Relaxed structures: P4/nmm NaMgAs(001) on Fdd2 Sr3As4(010)

7 cells of NaMgAs(001) on 3 of Sr3As4(010), with [110] along [001]; the film is strained by +3.2% and −3.1% in the plane and +0.2% along its normal. The learned potential PET-MAD placed the film on the substrate, for up to three pairs of terminations. DFT then relaxed up to 6 Å on each side of the interface, with the rest of the substrate held and the rest of the film rigid, and the same atoms of each slab alone.

The interface (102 As, 42 Mg, 42 Na and 45 Sr atoms), relaxed in r2SCAN+rVV10:
231
Lattice="5.9836 0 0 -2.9918 22.3073 0 0 0 56" pbc="T T F"
As 4.449 4.974 6.991
As 1.457 12.409 6.991
As -1.534 19.845 6.991
Sr 1.485 3.936 7.088
Sr -1.507 11.372 7.088
Sr 1.485 18.807 7.088
As 2.946 1.295 8.209
As -0.046 8.73 8.209
As 2.946 16.166 8.209
As -0.034 6.245 8.479
As 2.958 13.681 8.479
As -0.034 21.116 8.479
Sr 2.995 7.372 8.556
Sr 0.003 14.808 8.556
Sr 2.995 22.244 8.556
As 1.413 2.442 9.823
As 4.405 9.878 9.823
As 1.413 17.314 9.823
Sr 4.375 3.7 9.899
Sr 1.383 11.135 9.899
Sr -1.609 18.571 9.899
Sr 2.82 0.04 11.407
Sr -0.172 7.476 11.407
Sr 2.82 14.912 11.407
As 2.868 6.129 11.476
As -0.124 13.565 11.476
As 2.868 21 11.476
As 4.502 2.44 12.844
As 1.51 9.876 12.844
As -1.482 17.311 12.844
Sr 1.504 3.718 12.886
As 4.502 4.996 12.928
Sr -1.488 11.154 12.886
As 1.51 12.432 12.928
Sr 1.504 18.589 12.886
As -1.482 19.868 12.928
As 2.883 1.277 14.312
As -0.109 8.713 14.312
As 2.882 16.148 14.312
Sr 2.841 7.404 14.369
Sr -0.15 14.84 14.369
Sr 2.841 22.275 14.369
Sr 4.337 3.686 15.876
As 1.387 4.995 15.932
Sr 1.345 11.122 15.876
As -1.605 12.431 15.932
Sr -1.646 18.558 15.876
As 1.387 19.866 15.932
As 0.014 1.278 17.317
As 3.006 8.714 17.317
As 0.014 16.15 17.317
Sr 3 0 17.359
As 3.006 6.158 17.401
Sr 0.008 7.436 17.359
As 0.014 13.593 17.401
Sr 3 14.872 17.359
As 3.006 21.029 17.401
As 4.378 2.441 18.785
Sr 1.345 3.75 18.842
As 1.387 9.877 18.785
Sr 4.337 11.186 18.842
As -1.605 17.312 18.785
Sr 1.345 18.621 18.842
Sr 5.833 0.032 20.349
Sr 2.841 7.468 20.349
Sr -0.15 14.903 20.349
As -0.109 6.159 20.405
As 2.882 13.595 20.405
As -0.109 21.03 20.405
As 1.51 2.44 21.789
Sr 4.495 3.718 21.832
As 4.502 9.876 21.789
Sr 1.504 11.154 21.832
As 1.51 17.311 21.789
Sr -1.488 18.589 21.832
As 1.51 4.996 21.874
As -1.482 12.432 21.874
As 1.51 19.868 21.874
As -0.129 1.31 23.223
As 2.877 8.71 23.239
As -0.126 16.155 23.204
Sr 2.812 14.825 23.291
Sr -0.186 22.203 23.306
Sr -0.172 7.391 23.36
Sr 1.381 3.704 24.832
Sr 4.337 11.19 24.785
Sr 1.351 18.561 24.85
As 1.378 12.421 24.893
As 4.405 4.995 24.993
As -1.572 19.728 24.959
Sr -2.953 22.268 26.024
Sr -0.027 14.959 26.112
As 2.996 16.125 26.133
As 3.05 1.133 26.175
Sr 2.971 7.528 26.231
As -0.032 8.684 26.343
As 2.946 13.635 26.434
As -0.019 20.943 26.457
As -0.033 6.168 26.57
As 1.436 2.269 27.616
As 4.306 10.009 27.612
As 1.414 17.227 27.654
Sr 4.563 3.458 27.787
Sr 1.463 11.135 27.76
Sr -1.713 17.934 28.387
Na 0.621 20.381 29.208
Na 2.196 15.102 29.443
Na -0.288 6.862 29.573
Na 0.019 0.402 29.796
Na -1.002 12.397 29.795
Na 2.785 9.097 30.043
Na 2.307 2.992 30.21
As -0.691 15.716 30.668
As 2.304 12.471 30.806
As 2.556 19.13 30.841
As 5.426 3.088 30.938
As 2.512 6.278 30.859
As -0.449 9.423 31.033
As -0.434 22.282 31.046
Mg 0.921 17.411 32.142
Mg 0.831 14.207 32.315
Mg 3.83 14.214 32.336
Mg -2.056 17.385 32.312
Mg 0.961 4.728 32.417
Mg 3.978 4.714 32.43
Mg -1.938 20.598 32.435
Mg 1.018 7.842 32.526
Mg 4.028 7.817 32.528
Mg 0.942 11.009 32.524
Mg 3.938 10.997 32.478
Mg 1.041 20.604 32.48
Mg 0.997 1.486 32.588
Mg 4.01 1.498 32.556
As 2.352 15.813 33.825
As -0.608 12.675 33.941
As -0.491 18.912 33.907
As 2.469 3.156 33.991
As -0.496 6.227 34.03
As 2.502 9.434 34.044
As 2.514 22.186 34.056
Na 5.461 3.07 35.045
Na 2.469 6.256 35.045
Na -0.523 9.443 35.045
Na 2.469 12.63 35.045
Na -0.523 15.817 35.045
Na 2.469 19.003 35.045
Na -0.523 22.19 35.045
Na 2.47 3.071 36.952
Na -0.522 6.258 36.952
Na 2.47 9.444 36.952
Na -0.522 12.631 36.952
Na 2.47 15.818 36.952
Na -0.522 19.005 36.952
Na 2.47 22.191 36.952
As 5.463 3.07 38.008
As 2.471 6.257 38.008
As -0.521 9.444 38.008
As 2.471 12.63 38.008
As -0.521 15.817 38.008
As 2.471 19.004 38.008
As -0.521 22.191 38.008
Mg 0.974 1.478 39.547
Mg 3.965 1.478 39.548
Mg 0.973 4.665 39.548
Mg 3.966 4.665 39.547
Mg 0.974 7.851 39.547
Mg 3.965 7.852 39.548
Mg 0.973 11.038 39.548
Mg 3.966 11.038 39.547
Mg 0.974 14.225 39.547
Mg 3.965 14.225 39.548
Mg -2.018 17.412 39.547
Mg 0.973 17.412 39.548
Mg -2.018 20.599 39.548
Mg 0.974 20.598 39.547
As 2.469 3.07 41.086
As -0.523 6.257 41.086
As 2.469 9.444 41.086
As -0.523 12.63 41.086
As 2.469 15.817 41.086
As -0.523 19.004 41.086
As 2.469 22.191 41.086
Na 5.461 3.07 42.141
Na 2.469 6.256 42.141
Na -0.523 9.443 42.141
Na 2.469 12.63 42.141
Na -0.523 15.817 42.141
Na 2.469 19.003 42.141
Na -0.523 22.19 42.141
Na 2.47 3.071 44.048
Na -0.522 6.258 44.048
Na 2.47 9.444 44.048
Na -0.522 12.631 44.048
Na 2.47 15.818 44.048
Na -0.522 19.005 44.048
Na 2.47 22.191 44.048
As 5.456 3.074 45.067
As 2.465 6.261 45.067
As -0.527 9.447 45.067
As 2.465 12.634 45.067
As -0.527 15.821 45.067
As 2.465 19.008 45.067
As -0.527 22.194 45.067
Mg 0.961 1.48 46.596
Mg 3.957 1.481 46.596
Mg 0.965 4.668 46.596
Mg 3.953 4.667 46.596
Mg 0.961 7.853 46.596
Mg 3.957 7.855 46.596
Mg 0.965 11.042 46.596
Mg 3.953 11.04 46.596
Mg 0.961 14.227 46.596
Mg 3.957 14.228 46.596
Mg -2.031 17.414 46.596
Mg 0.965 17.415 46.596
Mg -2.027 20.602 46.596
Mg 0.961 20.6 46.596
As 2.458 3.074 48.151
As -0.533 6.261 48.151
As 2.458 9.448 48.151
As -0.533 12.635 48.151
As 2.458 15.821 48.151
As -0.533 19.008 48.151
As 2.458 22.195 48.151
Na 5.451 3.08 49.079
Na 2.459 6.266 49.079
Na -0.533 9.453 49.079
Na 2.459 12.64 49.079
Na -0.533 15.827 49.079
Na 2.459 19.013 49.079
Na -0.533 22.2 49.079

The strained slab of P4/nmm NaMgAs(001) alone (42 As, 42 Mg and 42 Na atoms), relaxed in r2SCAN+rVV10:
126
Lattice="5.9836 0 0 -2.9918 22.3073 0 0 0 33.6" pbc="T T F"
Na 2.458 3.078 7.209
Na -0.533 6.264 7.209
Na 2.458 9.451 7.209
Na -0.533 12.638 7.209
Na 2.458 15.825 7.209
Na -0.533 19.011 7.209
Na 2.458 22.198 7.209
As 5.451 3.074 8.149
As 2.459 6.261 8.149
As -0.533 9.448 8.149
As 2.459 12.635 8.149
As -0.533 15.821 8.149
As 2.459 19.008 8.149
As -0.533 22.195 8.149
Mg 0.963 1.481 9.714
Mg 3.955 1.481 9.714
Mg 0.963 4.668 9.714
Mg 3.955 4.668 9.714
Mg 0.963 7.854 9.714
Mg 3.955 7.854 9.714
Mg 0.963 11.041 9.714
Mg 3.955 11.041 9.714
Mg 0.963 14.228 9.714
Mg 3.955 14.228 9.714
Mg -2.029 17.415 9.714
Mg 0.963 17.415 9.714
Mg -2.029 20.602 9.714
Mg 0.963 20.601 9.714
As 2.459 3.074 11.248
As -0.533 6.261 11.248
As 2.459 9.448 11.248
As -0.533 12.635 11.248
As 2.459 15.821 11.248
As -0.533 19.008 11.248
As 2.459 22.195 11.248
Na 5.452 3.071 12.293
Na 2.46 6.258 12.293
Na -0.532 9.444 12.293
Na 2.46 12.631 12.293
Na -0.532 15.818 12.293
Na 2.46 19.005 12.293
Na -0.532 22.192 12.293
Na 2.461 3.072 14.2
Na -0.531 6.259 14.2
Na 2.461 9.445 14.2
Na -0.531 12.632 14.2
Na 2.461 15.819 14.2
Na -0.531 19.006 14.2
Na 2.461 22.192 14.2
As 5.454 3.071 15.256
As 2.462 6.258 15.256
As -0.53 9.445 15.256
As 2.462 12.632 15.256
As -0.53 15.818 15.256
As 2.462 19.005 15.256
As -0.53 22.192 15.256
Mg 0.965 1.479 16.795
Mg 3.956 1.479 16.796
Mg 0.964 4.666 16.796
Mg 3.956 4.666 16.795
Mg 0.965 7.853 16.795
Mg 3.956 7.853 16.796
Mg 0.964 11.04 16.796
Mg 3.957 11.039 16.795
Mg 0.965 14.226 16.795
Mg 3.956 14.226 16.796
Mg -2.027 17.413 16.795
Mg 0.964 17.413 16.796
Mg -2.027 20.6 16.796
Mg 0.965 20.6 16.795
As 2.46 3.071 18.334
As -0.532 6.258 18.334
As 2.46 9.445 18.334
As -0.532 12.632 18.334
As 2.46 15.818 18.334
As -0.532 19.005 18.334
As 2.46 22.192 18.334
Na 5.452 3.071 19.389
Na 2.46 6.258 19.389
Na -0.532 9.444 19.389
Na 2.46 12.631 19.389
Na -0.532 15.818 19.389
Na 2.46 19.005 19.389
Na -0.532 22.192 19.389
Na 2.461 3.072 21.296
Na -0.531 6.259 21.296
Na 2.461 9.445 21.296
Na -0.531 12.632 21.296
Na 2.461 15.819 21.296
Na -0.531 19.006 21.296
Na 2.461 22.192 21.296
As 5.447 3.075 22.315
As 2.455 6.262 22.315
As -0.536 9.449 22.315
As 2.455 12.635 22.315
As -0.536 15.822 22.315
As 2.455 19.009 22.315
As -0.536 22.196 22.315
Mg 0.952 1.481 23.844
Mg 3.948 1.483 23.844
Mg 0.956 4.669 23.844
Mg 3.944 4.668 23.844
Mg 0.952 7.855 23.844
Mg 3.948 7.856 23.844
Mg 0.956 11.043 23.844
Mg 3.944 11.041 23.844
Mg 0.952 14.228 23.844
Mg 3.948 14.23 23.844
Mg -2.04 17.415 23.844
Mg 0.956 17.416 23.844
Mg -2.036 20.603 23.844
Mg 0.952 20.602 23.844
As 2.449 3.075 25.398
As -0.542 6.262 25.398
As 2.449 9.449 25.398
As -0.542 12.636 25.398
As 2.449 15.822 25.398
As -0.542 19.009 25.398
As 2.449 22.196 25.398
Na 5.442 3.081 26.327
Na 2.45 6.268 26.327
Na -0.542 9.454 26.327
Na 2.45 12.641 26.327
Na -0.542 15.828 26.327
Na 2.45 19.015 26.327
Na -0.542 22.201 26.327
